Relaxed structures: Im-3m Na(110) on Pnma PtSi(101)

12 cells of Na(110) on 5 of PtSi(101), with [1-1-1] along [12-1]; the film is strained by +0.5% and −1.3% in the plane and +0.5% along its normal. The learned potential PET-MAD placed the film on the substrate, for up to three pairs of terminations. DFT then relaxed up to 6 Å on each side of the interface, with the rest of the substrate held and the rest of the film rigid, and the same atoms of each slab alone.

The interface (Na48Pt60Si60), relaxed in r2SCAN+rVV10:
168
Lattice="-7.2123 8.1648 0 -10.8184 -8.1648 0 0 0 35.84" pbc="T T F"
Si -13.524 -2.222 7.075
Si -9.918 -2.222 7.075
Si -6.311 -2.222 7.075
Si -9.918 5.942 7.075
Si -6.311 5.942 7.075
Pt -11.726 -3.811 7.17
Pt -8.12 -3.811 7.17
Pt -17.131 0.203 7.207
Pt -13.525 0.203 7.207
Pt -9.918 0.203 7.207
Pt -6.312 0.203 7.207
Pt -2.706 0.203 7.207
Pt -11.726 4.354 7.17
Pt -8.12 4.354 7.17
Pt -4.514 4.354 7.17
Si -9.919 -5.588 7.736
Si -13.526 2.577 7.736
Si -9.919 2.577 7.736
Si -6.313 2.577 7.736
Si -2.707 2.577 7.736
Si -15.326 0.484 8.641
Si -11.72 0.484 8.641
Si -8.114 0.484 8.641
Si -4.508 0.484 8.641
Si -0.901 0.484 8.641
Si -15.318 -2.934 9.315
Si -11.712 -2.934 9.315
Si -8.106 -2.934 9.315
Si -4.5 -2.934 9.315
Si -8.106 5.231 9.315
Pt -11.727 -5.375 9.57
Pt -8.121 -5.375 9.57
Pt -13.514 -1.36 9.598
Pt -9.908 -1.36 9.598
Pt -6.302 -1.36 9.598
Pt -2.696 -1.36 9.598
Pt -11.727 2.79 9.57
Pt -8.121 2.79 9.57
Pt -4.515 2.79 9.57
Pt -6.302 6.805 9.598
Pt -15.321 0.395 11.092
Pt -11.715 0.395 11.092
Pt -8.108 0.395 11.092
Pt -4.502 0.395 11.092
Pt -0.896 0.395 11.092
Pt -13.529 -3.716 11.153
Pt -9.922 -3.716 11.153
Pt -6.316 -3.716 11.153
Pt -9.922 4.449 11.153
Pt -6.316 4.449 11.153
Si -9.914 -6.129 11.27
Si -13.52 2.036 11.27
Si -9.914 2.036 11.27
Si -6.308 2.035 11.27
Si -2.702 2.035 11.27
Si -13.523 -1.341 11.973
Si -9.917 -1.342 11.973
Si -6.311 -1.342 11.973
Si -2.705 -1.341 11.973
Si -6.311 6.823 11.973
Si -11.72 -3.422 12.744
Si -8.114 -3.422 12.744
Si -11.72 4.743 12.744
Si -8.114 4.743 12.744
Si -4.508 4.743 12.744
Si -11.738 -6.774 13.442
Si -15.331 1.395 13.43
Si -11.721 1.39 13.442
Si -8.115 1.385 13.456
Si -4.525 1.385 13.454
Pt -9.924 -5.13 13.613
Pt -15.326 -1.018 13.552
Pt -11.72 -1.017 13.552
Pt -8.113 -1.021 13.557
Pt -4.51 -1.02 13.555
Pt -13.527 3.036 13.62
Pt -9.926 3.027 13.625
Pt -6.323 3.021 13.634
Pt -2.721 3.026 13.624
Pt -8.116 7.146 13.55
Pt -11.729 -3.363 15.104
Pt -8.122 -3.36 15.116
Pt -4.523 -3.351 15.116
Pt -17.142 0.664 15.126
Pt -13.528 0.664 15.141
Pt -8.135 4.801 15.108
Pt -4.528 4.796 15.11
Pt -9.906 0.657 15.162
Pt -6.311 0.66 15.178
Pt -2.728 0.658 15.155
Si -13.536 -1.773 15.325
Si -6.328 6.394 15.332
Si -9.924 -1.767 15.381
Si -6.323 -1.761 15.413
Si -2.718 -1.763 15.392
Si -9.913 -5.168 16.063
Si -13.527 3.001 16.074
Si -9.914 2.996 16.077
Si -6.305 2.991 16.105
Si -2.71 2.99 16.081
Si -15.339 0.934 16.921
Si -11.715 0.944 16.931
Si -0.914 0.945 16.928
Si -8.112 0.939 17.061
Si -4.521 0.934 17.084
Pt -8.118 -4.861 17.547
Pt -11.708 -4.838 17.533
Si -15.324 -2.422 17.514
Si -11.72 -2.44 17.521
Si -8.124 -2.443 17.531
Si -4.509 -2.419 17.537
Pt -17.126 -0.851 17.507
Pt -13.51 -0.879 17.507
Pt -11.725 3.326 17.536
Pt -8.13 3.344 17.55
Si -8.107 5.743 17.514
Pt -9.946 -0.848 17.579
Pt -6.331 -0.807 17.61
Pt -2.681 -0.827 17.584
Pt -4.492 3.342 17.565
Na -9.906 -6.633 19.372
Na -13.576 1.422 19.381
Na -10.09 1.687 19.402
Na -2.524 1.746 19.394
Na -6.358 2.04 19.481
Na -6.28 -3.599 19.675
Na -9.998 -3.45 19.66
Na -13.537 -3.229 19.69
Na -9.828 4.842 19.681
Na -6.28 5.293 19.779
Na -8.098 -0.782 20.015
Na -4.546 -0.621 19.999
Na -10.806 -0.804 22.531
Na -1.645 -0.767 22.474
Na -11.627 -4.912 22.773
Na -16.366 0.53 22.847
Na -4.12 1.976 22.802
Na -8.314 -3.516 22.914
Na -13.084 1.981 22.933
Na -9.774 3.171 22.869
Na -4.948 -2.236 23.016
Na -14.102 -2.134 22.987
Na -7.352 0.525 23.014
Na -6.583 4.574 23.087
Na -8.757 -5.583 25.873
Na -11.162 -2.861 25.873
Na -7.856 -1.501 25.873
Na -13.566 -0.14 25.873
Na -4.55 -0.14 25.873
Na -10.26 1.221 25.873
Na -1.245 1.221 25.873
Na -6.954 2.582 25.873
Na -12.664 3.943 25.873
Na -3.649 3.942 25.873
Na -9.358 5.303 25.873
Na -6.053 6.664 25.873
Na -11.612 -4.899 28.843
Na -8.306 -3.538 28.843
Na -14.016 -2.177 28.843
Na -5.001 -2.177 28.843
Na -10.71 -0.816 28.843
Na -1.695 -0.816 28.843
Na -16.42 0.545 28.843
Na -7.405 0.545 28.843
Na -13.115 1.905 28.843
Na -4.099 1.905 28.843
Na -9.809 3.266 28.843
Na -6.503 4.627 28.843

The strained slab of Im-3m Na(110) alone (Na48), relaxed in r2SCAN+rVV10:
48
Lattice="-7.2123 8.1648 0 -10.8184 -8.1648 0 0 0 22.4" pbc="T T F"
Na -3.666 3.921 6.743
Na -8.749 -5.561 6.777
Na -11.143 -2.888 6.83
Na -7.829 -1.555 6.773
Na -13.589 -0.139 6.771
Na -4.525 -0.148 6.783
Na -10.259 1.212 6.777
Na -1.208 1.236 6.772
Na -6.98 2.604 6.804
Na -12.674 3.967 6.797
Na -9.353 5.375 6.775
Na -6.081 6.695 6.774
Na -11.613 -4.968 9.71
Na -8.296 -3.499 9.714
Na -14.016 -2.201 9.726
Na -10.743 -0.77 9.726
Na -1.708 -0.798 9.75
Na -16.414 0.532 9.69
Na -7.41 0.575 9.733
Na -13.071 1.906 9.726
Na -4.141 1.869 9.733
Na -9.828 3.313 9.719
Na -6.54 4.641 9.716
Na -5.023 -2.187 9.755
Na -8.755 -5.578 12.688
Na -11.159 -2.857 12.688
Na -7.853 -1.496 12.688
Na -13.563 -0.135 12.688
Na -4.548 -0.135 12.688
Na -10.257 1.226 12.688
Na -1.242 1.226 12.688
Na -6.952 2.586 12.688
Na -12.662 3.947 12.688
Na -3.646 3.947 12.688
Na -9.356 5.308 12.688
Na -6.05 6.669 12.688
Na -11.61 -4.894 15.657
Na -8.304 -3.533 15.657
Na -14.014 -2.172 15.657
Na -4.998 -2.173 15.657
Na -10.708 -0.812 15.657
Na -1.693 -0.812 15.657
Na -16.418 0.549 15.657
Na -7.402 0.549 15.657
Na -13.112 1.91 15.657
Na -4.097 1.91 15.657
Na -9.807 3.271 15.657
Na -6.501 4.631 15.657
